Relaxed crystal structures

W3CrB4 (Amm2), relaxed in r2SCAN:
{"group": "Amm2", "cell": {"a": 6.083, "b": 3.158, "c": 8.319}, "sites": [["W", "2a", 0, 0, 0], ["W", "4c", 0.2545, 0, 0.2899], ["Cr", "2b", 0.5, 0, 0.0035], ["B", "2a", 0, 0, 0.7069], ["B", "2b", 0.5, 0, 0.7016], ["B", "4c", 0.2582, 0, 0.5787]]}

ThWSi2 (Pnma), relaxed in r2SCAN:
{"group": "Pnma", "cell": {"a": 7.609, "b": 3.899, "c": 10.264}, "sites": [["Th", "4c", 0.1363, 0.25, 0.1322], ["W", "4c", 0.4911, 0.25, 0.8993], ["Si", "4c", 0.1652, 0.25, 0.8107], ["Si", "4c", 0.2269, 0.25, 0.4291]]}
